Relaxed structures from a DFT study of Pt on Mo's site at the 1/2⟨111⟩ edge dislocation in Mo (Im-3m)

They can include metastable forms and reference structures, such as a clean host or a free molecule. Learned potentials proposed many of the starting structures, and made any amorphous part.

The defect in the dipole's cell (Mo608Pt), relaxed in PBEsol with the first 427 atoms held:
609
Lattice="39.4671 0 0 0.48 30.9928 -2.5555 0 0 7.6665" pbc="T T T"
Mo 0.737 15.525 -1.279
Mo 19.166 15.548 -1.276
Mo 3.352 15.666 -1.283
Mo 16.553 15.688 -1.271
Mo 5.978 15.79 -1.285
Mo 13.926 15.808 -1.269
Mo 8.623 15.868 -1.281
Mo 11.278 15.875 -1.274
Mo 0.596 20.058 -1.292
Mo 3.249 20.169 -1.292
Mo 16.651 20.191 -1.264
Mo 5.921 20.255 -1.288
Mo 8.605 20.305 -1.281
Mo 11.294 20.31 -1.274
Mo 13.979 20.27 -1.267
Mo 39.84 24.508 -1.276
Mo 3.116 24.606 -1.279
Mo 16.776 24.633 -1.279
Mo 5.853 24.684 -1.278
Mo 8.585 24.732 -1.278
Mo 11.314 24.739 -1.277
Mo 14.043 24.704 -1.277
Mo 39.632 28.833 -1.274
Mo 19.711 28.874 -1.284
Mo 2.982 28.958 -1.275
Mo 16.897 29.002 -1.282
Mo 5.782 29.067 -1.276
Mo 8.563 29.141 -1.276
Mo 14.105 29.103 -1.283
Mo 11.332 29.156 -1.281
Mo 7.921 9.15 -0.061
Mo 0.536 0.027 -0.001
Mo 17.433 0.123 -0.001
Mo 3.369 0.162 -0.002
Mo 6.193 0.287 -0.003
Mo 14.602 0.259 -0.001
Mo 8.998 0.365 -0.001
Mo 11.792 0.355 -0.001
Mo 26 4.092 0.002
Mo 28.751 4.053 -0.001
Mo 31.499 4.063 -0.003
Mo 34.255 4.121 -0.004
Mo 23.237 4.174 0.003
Mo 37.024 4.211 -0.005
Mo 0.342 4.321 -0.009
Mo 20.457 4.281 0.006
Mo 3.151 4.448 -0.015
Mo 17.654 4.41 0.012
Mo 6.005 4.602 -0.018
Mo 14.806 4.567 0.015
Mo 11.882 4.737 0
Mo 8.942 4.756 -0.001
Mo 26.061 8.509 -0.007
Mo 28.769 8.474 -0.003
Mo 31.477 8.481 0.001
Mo 34.185 8.527 0.005
Mo 23.36 8.578 -0.009
Mo 36.887 8.604 0.007
Mo 20.668 8.673 -0.008
Mo 39.581 8.703 0.005
Mo 2.783 8.817 0
Mo 17.996 8.785 -0.003
Mo 15.368 8.926 0.015
Mo 5.402 8.957 -0.021
Mo 10.372 9.237 0.008
Mo 36.768 13.08 0.011
Mo 20.845 13.179 -0.012
Mo 39.395 13.207 0.009
Mo 2.541 13.349 0.006
Mo 18.233 13.32 -0.008
Mo 5.145 13.5 0.004
Mo 15.631 13.474 -0.004
Mo 7.76 13.626 0.002
Mo 13.021 13.609 -0.001
Mo 10.391 13.67 0
Mo 39.271 17.75 -0.011
Mo 2.426 17.883 -0.013
Mo 18.353 17.864 0.012
Mo 5.066 17.995 -0.012
Mo 15.719 17.981 0.014
Mo 7.724 18.072 -0.007
Mo 10.396 18.096 0.002
Mo 13.065 18.064 0.01
Mo 2.286 22.367 -0.008
Mo 15.813 22.448 0.007
Mo 4.986 22.452 -0.007
Mo 7.693 22.509 -0.004
Mo 10.401 22.529 0.001
Mo 13.109 22.507 0.004
Mo 38.8 26.642 0.008
Mo 2.124 26.756 0.004
Mo 18.688 26.756 -0.007
Mo 4.898 26.854 0.002
Mo 7.657 26.924 0.001
Mo 10.407 26.95 0
Mo 13.156 26.926 -0.003
Mo 15.914 26.857 -0.004
Mo 35.763 30.797 -0.001
Mo 21.696 30.924 -0.001
Mo 38.594 30.931 -0.001
Mo 12.836 9.119 0.058
Mo 4.847 6.682 1.25
Mo 7.726 6.818 1.226
Mo 30.587 1.847 1.276
Mo 25.041 1.926 1.281
Mo 27.819 1.855 1.279
Mo 33.362 1.905 1.274
Mo 22.242 2.038 1.281
Mo 36.157 2.006 1.274
Mo 38.969 2.127 1.272
Mo 19.421 2.17 1.283
Mo 2.33 2.26 1.269
Mo 16.58 2.319 1.285
Mo 5.179 2.408 1.269
Mo 8.033 2.543 1.271
Mo 13.721 2.477 1.281
Mo 10.875 2.571 1.279
Mo 25.12 6.316 1.276
Mo 27.85 6.268 1.276
Mo 30.578 6.262 1.276
Mo 33.309 6.298 1.277
Mo 22.385 6.396 1.278
Mo 36.044 6.367 1.277
Mo 19.643 6.496 1.283
Mo 38.785 6.46 1.275
Mo 2.066 6.567 1.267
Mo 16.886 6.612 1.296
Mo 14.068 6.742 1.31
Mo 11.056 6.852 1.3
Mo 27.882 10.699 1.27
Mo 30.571 10.69 1.277
Mo 33.258 10.725 1.284
Mo 22.534 10.842 1.262
Mo 25.2 10.752 1.264
Mo 35.934 10.801 1.29
Mo 38.594 10.906 1.29
Mo 1.764 11.03 1.288
Mo 19.887 10.957 1.265
Mo 17.268 11.093 1.27
Mo 4.369 11.178 1.281
Mo 14.681 11.264 1.281
Mo 6.945 11.353 1.271
Mo 12.107 11.42 1.286
Mo 9.524 11.462 1.274
Mo 38.463 15.43 1.279
Mo 1.608 15.573 1.275
Mo 17.425 15.642 1.284
Mo 4.225 15.71 1.271
Mo 6.857 15.822 1.271
Mo 14.804 15.772 1.287
Mo 9.509 15.879 1.276
Mo 12.163 15.86 1.284
Mo 1.477 20.097 1.264
Mo 4.138 20.201 1.263
Mo 14.872 20.248 1.29
Mo 17.538 20.157 1.291
Mo 6.814 20.276 1.27
Mo 9.502 20.311 1.276
Mo 12.19 20.302 1.284
Mo 1.288 24.542 1.279
Mo 4.029 24.635 1.277
Mo 17.689 24.604 1.276
Mo 6.765 24.704 1.276
Mo 9.495 24.739 1.278
Mo 12.223 24.732 1.278
Mo 14.953 24.684 1.278
Mo 37.745 28.743 1.284
Mo 1.106 28.876 1.282
Mo 3.917 28.997 1.28
Mo 17.833 28.961 1.272
Mo 6.712 29.097 1.28
Mo 12.255 29.145 1.275
Mo 15.033 29.074 1.272
Mo 9.486 29.154 1.278
Mo 37.95 4.246 2.55
Mo 1.275 4.361 2.545
Mo 4.096 4.495 2.539
Mo 6.971 4.659 2.537
Mo 26.964 8.493 2.55
Mo 21.564 8.639 2.547
Mo 24.26 8.552 2.547
Mo 6.254 9.014 2.521
Mo 8.748 9.203 2.507
Mo 21.718 13.135 2.542
Mo 19.102 13.271 2.546
Mo 0.676 17.796 2.544
Mo 3.303 17.923 2.542
Mo 5.95 18.025 2.544
Mo 0.491 22.3 2.548
Mo 3.185 22.398 2.547
Mo 5.887 22.475 2.549
Mo 1.48 0.072 2.554
Mo 18.378 0.075 2.554
Mo 4.312 0.206 2.554
Mo 15.544 0.216 2.554
Mo 7.13 0.321 2.553
Mo 12.727 0.331 2.556
Mo 9.93 0.373 2.554
Mo 24.16 4.143 2.558
Mo 26.917 4.074 2.557
Mo 29.666 4.051 2.554
Mo 32.417 4.078 2.552
Mo 35.176 4.148 2.552
Mo 21.386 4.243 2.561
Mo 18.592 4.365 2.566
Mo 15.761 4.51 2.57
Mo 12.871 4.684 2.567
Mo 9.923 4.78 2.555
Mo 29.671 8.472 2.554
Mo 32.38 8.492 2.558
Mo 35.087 8.55 2.561
Mo 37.787 8.635 2.562
Mo 1.008 8.739 2.56
Mo 18.882 8.746 2.551
Mo 3.665 8.86 2.552
Mo 16.235 8.876 2.562
Mo 13.665 9.045 2.599
Mo 11.18 9.222 2.593
Mo 37.646 13.12 2.566
Mo 0.801 13.253 2.564
Mo 3.409 13.399 2.561
Mo 16.498 13.422 2.551
Mo 6.015 13.547 2.559
Mo 13.892 13.569 2.553
Mo 8.635 13.652 2.557
Mo 11.269 13.661 2.556
Mo 16.6 17.945 2.569
Mo 13.952 18.041 2.567
Mo 8.614 18.086 2.55
Mo 11.287 18.092 2.56
Mo 16.712 22.421 2.562
Mo 8.596 22.52 2.553
Mo 11.304 22.526 2.557
Mo 14.012 22.491 2.56
Mo 39.732 26.682 2.562
Mo 3.05 26.791 2.558
Mo 16.837 26.826 2.55
Mo 5.819 26.882 2.557
Mo 8.574 26.938 2.556
Mo 11.323 26.948 2.554
Mo 14.074 26.907 2.552
Mo 36.706 30.841 2.555
Mo 22.642 30.876 2.555
Mo 39.539 30.976 2.555
Mo 28.742 1.844 3.833
Mo 25.969 1.896 3.836
Mo 31.511 1.86 3.83
Mo 34.292 1.935 3.829
Mo 23.177 1.997 3.836
Mo 37.092 2.045 3.829
Mo 20.364 2.124 3.837
Mo 0.443 2.17 3.827
Mo 3.277 2.308 3.824
Mo 17.53 2.267 3.84
Mo 14.674 2.425 3.839
Mo 6.132 2.458 3.825
Mo 8.98 2.568 3.826
Mo 11.822 2.555 3.837
Mo 26.031 6.296 3.831
Mo 28.759 6.262 3.831
Mo 31.488 6.269 3.831
Mo 34.22 6.318 3.832
Mo 23.297 6.366 3.832
Mo 36.957 6.397 3.832
Mo 0.233 6.494 3.828
Mo 20.558 6.461 3.835
Mo 2.987 6.605 3.816
Mo 17.809 6.572 3.845
Mo 5.788 6.724 3.801
Mo 8.73 6.847 3.791
Mo 26.093 10.73 3.821
Mo 28.778 10.691 3.827
Mo 31.467 10.697 3.834
Mo 34.152 10.747 3.842
Mo 23.421 10.809 3.817
Mo 36.823 10.834 3.845
Mo 20.767 10.916 3.819
Mo 39.476 10.945 3.845
Mo 18.138 11.045 3.824
Mo 2.636 11.076 3.842
Mo 5.231 11.236 3.833
Mo 15.54 11.203 3.832
Mo 7.805 11.399 3.826
Mo 12.967 11.376 3.841
Mo 10.387 11.468 3.835
Mo 39.334 15.478 3.833
Mo 2.48 15.62 3.828
Mo 18.296 15.595 3.837
Mo 15.679 15.732 3.841
Mo 5.101 15.752 3.825
Mo 7.739 15.848 3.828
Mo 13.045 15.837 3.841
Mo 10.394 15.881 3.835
Mo 2.362 20.134 3.819
Mo 5.028 20.23 3.821
Mo 15.762 20.221 3.846
Mo 7.709 20.293 3.827
Mo 10.398 20.313 3.834
Mo 13.085 20.288 3.841
Mo 2.202 24.575 3.833
Mo 4.942 24.661 3.832
Mo 7.675 24.72 3.832
Mo 10.405 24.741 3.833
Mo 13.133 24.72 3.833
Mo 15.864 24.66 3.832
Mo 38.689 28.789 3.839
Mo 2.045 28.918 3.836
Mo 18.771 28.919 3.827
Mo 4.851 29.034 3.835
Mo 15.964 29.04 3.828
Mo 7.638 29.122 3.835
Mo 13.179 29.128 3.829
Mo 10.409 29.159 3.832
Mo 15.018 6.695 3.86
Mo 12.106 6.833 3.881
Mo 19.324 0.027 5.11
Mo 2.425 0.117 5.11
Mo 5.254 0.248 5.109
Mo 16.488 0.17 5.109
Mo 8.065 0.348 5.109
Mo 13.663 0.298 5.111
Mo 10.86 0.369 5.109
Mo 25.081 4.116 5.113
Mo 27.834 4.061 5.111
Mo 30.582 4.054 5.108
Mo 33.335 4.097 5.107
Mo 22.313 4.207 5.115
Mo 36.099 4.179 5.106
Mo 19.526 4.322 5.119
Mo 38.878 4.283 5.103
Mo 2.211 4.403 5.099
Mo 5.047 4.546 5.093
Mo 16.71 4.458 5.126
Mo 13.843 4.626 5.127
Mo 7.948 4.712 5.099
Mo 10.895 4.772 5.108
Mo 25.16 8.528 5.103
Mo 27.866 8.482 5.106
Mo 30.574 8.474 5.11
Mo 33.283 8.508 5.114
Mo 22.462 8.607 5.102
Mo 35.988 8.576 5.117
Mo 19.774 8.708 5.104
Mo 38.685 8.668 5.117
Mo 1.898 8.776 5.114
Mo 17.114 8.829 5.112
Mo 4.54 8.907 5.101
Mo 14.512 8.981 5.139
Mo 7.095 9.082 5.061
Mo 9.574 9.234 5.087
Mo 35.888 13.042 5.121
Mo 19.972 13.224 5.099
Mo 38.521 13.163 5.121
Mo 1.672 13.3 5.119
Mo 4.277 13.45 5.115
Mo 17.365 13.37 5.104
Mo 14.762 13.523 5.107
Mo 6.886 13.59 5.114
Mo 12.146 13.64 5.111
Mo 9.513 13.667 5.112
Mo 1.55 17.84 5.099
Mo 17.478 17.906 5.124
Mo 4.184 17.96 5.098
Mo 14.837 18.013 5.123
Mo 6.836 18.051 5.101
Mo 9.504 18.094 5.109
Mo 12.177 18.081 5.118
Mo 1.388 22.334 5.103
Mo 4.085 22.426 5.103
Mo 17.611 22.392 5.118
Mo 6.79 22.494 5.105
Mo 9.499 22.527 5.11
Mo 12.207 22.519 5.113
Mo 14.913 22.471 5.117
Mo 1.196 26.72 5.116
Mo 3.974 26.824 5.113
Mo 17.761 26.792 5.105
Mo 6.739 26.905 5.112
Mo 9.491 26.947 5.111
Mo 12.239 26.94 5.108
Mo 14.993 26.884 5.107
Mo 37.65 30.886 5.111
Mo 20.75 30.972 5.11
Mo 12.011 9.179 5.168
Mo 6.746 6.771 6.35
Mo 29.665 1.842 6.388
Mo 26.895 1.872 6.391
Mo 32.435 1.88 6.385
Mo 24.11 1.959 6.391
Mo 35.223 1.969 6.385
Mo 21.304 2.08 6.392
Mo 38.03 2.085 6.383
Mo 1.385 2.214 6.382
Mo 18.477 2.218 6.394
Mo 4.227 2.357 6.38
Mo 15.628 2.372 6.396
Mo 7.084 2.505 6.384
Mo 12.77 2.521 6.391
Mo 9.927 2.575 6.386
Mo 24.209 6.34 6.387
Mo 26.94 6.28 6.386
Mo 29.668 6.26 6.387
Mo 32.398 6.281 6.387
Mo 35.132 6.341 6.387
Mo 21.472 6.427 6.389
Mo 37.871 6.428 6.387
Mo 1.149 6.53 6.381
Mo 18.727 6.533 6.397
Mo 3.913 6.644 6.367
Mo 15.956 6.653 6.412
Mo 13.098 6.794 6.433
Mo 9.837 6.851 6.375
Mo 26.987 10.712 6.378
Mo 29.674 10.688 6.385
Mo 32.363 10.709 6.392
Mo 24.31 10.779 6.374
Mo 35.044 10.772 6.399
Mo 21.649 10.878 6.373
Mo 37.71 10.868 6.401
Mo 0.888 10.987 6.401
Mo 19.011 11 6.377
Mo 3.505 11.125 6.396
Mo 16.403 11.146 6.383
Mo 6.089 11.297 6.385
Mo 13.826 11.325 6.396
Mo 8.665 11.438 6.381
Mo 11.248 11.452 6.396
Mo 29.682 19.508 -1.295
Mo 27.1 19.635 -1.278
Mo 32.25 19.63 -1.257
Mo 24.513 19.78 -1.292
Mo 34.824 19.786 -1.277
Mo 21.921 19.946 -1.277
Mo 37.43 19.929 -1.287
Mo 19.3 20.081 -1.267
Mo 28.05 24.076 -1.297
Mo 25.062 24.31 -1.33
Mo 22.266 24.431 -1.3
Mo 37.097 24.398 -1.264
Mo 19.514 24.542 -1.285
Mo 28.267 28.425 -1.281
Mo 31.101 28.433 -1.269
Mo 25.421 28.552 -1.284
Mo 33.956 28.561 -1.27
Mo 22.556 28.727 -1.287
Mo 36.806 28.701 -1.269
Mo 31.464 24.176 -1.219
Mo 34.319 24.293 -1.245
Mo 26.291 21.962 -0.102
Mo 28.788 12.91 -0.006
Mo 31.46 12.919 0.003
Mo 26.121 12.957 -0.014
Mo 34.122 12.981 0.009
Mo 23.472 13.052 -0.017
Mo 28.798 17.336 -0.004
Mo 26.171 17.421 -0.008
Mo 31.433 17.36 0
Mo 34.048 17.472 -0.002
Mo 23.565 17.566 -0.003
Mo 36.656 17.611 -0.006
Mo 20.964 17.722 0.005
Pt 28.81 21.713 -0.029
Mo 33.807 22.008 0.034
Mo 23.79 22.115 -0.023
Mo 36.401 22.146 0.004
Mo 21.178 22.254 -0.001
Mo 39.064 22.261 -0.005
Mo 18.506 22.361 0.004
Mo 30.19 26.207 0.003
Mo 27.258 26.255 -0.009
Mo 33.137 26.375 0.028
Mo 24.333 26.478 -0.022
Mo 35.994 26.517 0.018
Mo 21.489 26.634 -0.015
Mo 30.143 30.626 0.002
Mo 27.353 30.658 -0.001
Mo 32.944 30.686 0.003
Mo 24.54 30.774 -0.002
Mo 31.334 21.866 0.106
Mo 26.007 24.235 1.22
Mo 27.91 15.139 1.269
Mo 30.565 15.128 1.278
Mo 25.265 15.22 1.264
Mo 33.213 15.189 1.284
Mo 35.843 15.3 1.282
Mo 22.643 15.351 1.269
Mo 20.033 15.496 1.275
Mo 27.932 19.545 1.289
Mo 30.515 19.576 1.27
Mo 25.363 19.715 1.256
Mo 33.103 19.677 1.291
Mo 35.689 19.836 1.276
Mo 22.787 19.897 1.276
Mo 20.176 20.039 1.286
Mo 38.303 19.973 1.266
Mo 29.298 24.095 1.293
Mo 32.402 24.221 1.341
Mo 35.246 24.325 1.306
Mo 23.188 24.389 1.251
Mo 38.012 24.435 1.287
Mo 20.427 24.507 1.268
Mo 29.209 28.414 1.281
Mo 26.374 28.497 1.27
Mo 32.05 28.469 1.285
Mo 34.908 28.608 1.287
Mo 23.51 28.672 1.27
Mo 20.658 28.827 1.27
Mo 27.203 21.853 2.393
Mo 27.007 12.934 2.543
Mo 24.352 13.015 2.539
Mo 32.299 17.4 2.55
Mo 37.524 17.658 2.548
Mo 24.682 22.061 2.521
Mo 25.297 26.41 2.536
Mo 22.43 26.588 2.537
Mo 19.619 26.72 2.546
Mo 29.678 12.907 2.552
Mo 32.348 12.934 2.562
Mo 35.005 13.012 2.565
Mo 29.678 17.339 2.551
Mo 27.038 17.368 2.557
Mo 24.433 17.518 2.552
Mo 34.916 17.515 2.553
Mo 21.831 17.671 2.557
Mo 19.224 17.816 2.565
Mo 29.646 21.777 2.609
Mo 32.104 21.888 2.642
Mo 34.651 22.058 2.577
Mo 22.062 22.213 2.55
Mo 37.284 22.187 2.556
Mo 19.401 22.328 2.56
Mo 28.241 26.212 2.55
Mo 31.173 26.26 2.571
Mo 34.098 26.425 2.578
Mo 36.935 26.56 2.571
Mo 28.283 30.636 2.557
Mo 31.074 30.636 2.558
Mo 25.48 30.73 2.553
Mo 33.883 30.722 2.558
Mo 28.793 15.123 3.827
Mo 31.449 15.14 3.834
Mo 26.144 15.185 3.821
Mo 34.091 15.222 3.838
Mo 23.516 15.305 3.823
Mo 36.716 15.342 3.836
Mo 20.903 15.447 3.828
Mo 28.806 19.535 3.827
Mo 31.383 19.599 3.848
Mo 26.228 19.667 3.813
Mo 33.961 19.729 3.841
Mo 23.654 19.842 3.827
Mo 36.555 19.884 3.826
Mo 21.051 19.995 3.839
Mo 39.18 20.016 3.82
Mo 18.42 20.121 3.845
Mo 27.024 24.169 3.773
Mo 24.13 24.346 3.798
Mo 21.346 24.468 3.817
Mo 38.928 24.471 3.839
Mo 18.601 24.574 3.829
Mo 30.153 28.417 3.841
Mo 27.322 28.458 3.827
Mo 33.002 28.513 3.84
Mo 24.467 28.611 3.826
Mo 35.858 28.655 3.843
Mo 21.605 28.779 3.825
Mo 30.39 24.125 3.892
Mo 33.365 24.253 3.874
Mo 36.174 24.36 3.856
Mo 28.002 21.796 4.996
Mo 25.532 22.003 5.047
Mo 27.898 12.919 5.102
Mo 30.57 12.909 5.111
Mo 25.236 12.984 5.095
Mo 33.237 12.954 5.119
Mo 22.594 13.091 5.095
Mo 30.561 17.328 5.102
Mo 27.919 17.358 5.106
Mo 33.176 17.433 5.109
Mo 25.307 17.475 5.112
Mo 22.699 17.618 5.109
Mo 35.786 17.563 5.107
Mo 38.396 17.705 5.102
Mo 20.095 17.771 5.118
Mo 35.521 22.102 5.121
Mo 22.942 22.167 5.097
Mo 38.171 22.224 5.107
Mo 20.292 22.293 5.111
Mo 29.208 26.192 5.119
Mo 26.282 26.331 5.095
Mo 32.166 26.319 5.129
Mo 23.375 26.537 5.089
Mo 35.05 26.473 5.132
Mo 37.871 26.602 5.122
Mo 20.552 26.679 5.098
Mo 29.215 30.624 5.112
Mo 26.419 30.689 5.109
Mo 32.009 30.658 5.114
Mo 23.595 30.822 5.11
Mo 34.824 30.761 5.112
Mo 32.932 21.957 5.163
Mo 30.432 21.785 5.256
Mo 29.678 15.124 6.386
Mo 27.025 15.159 6.377
Mo 32.332 15.162 6.393
Mo 24.389 15.261 6.376
Mo 34.968 15.259 6.393
Mo 21.773 15.399 6.382
Mo 37.589 15.387 6.391
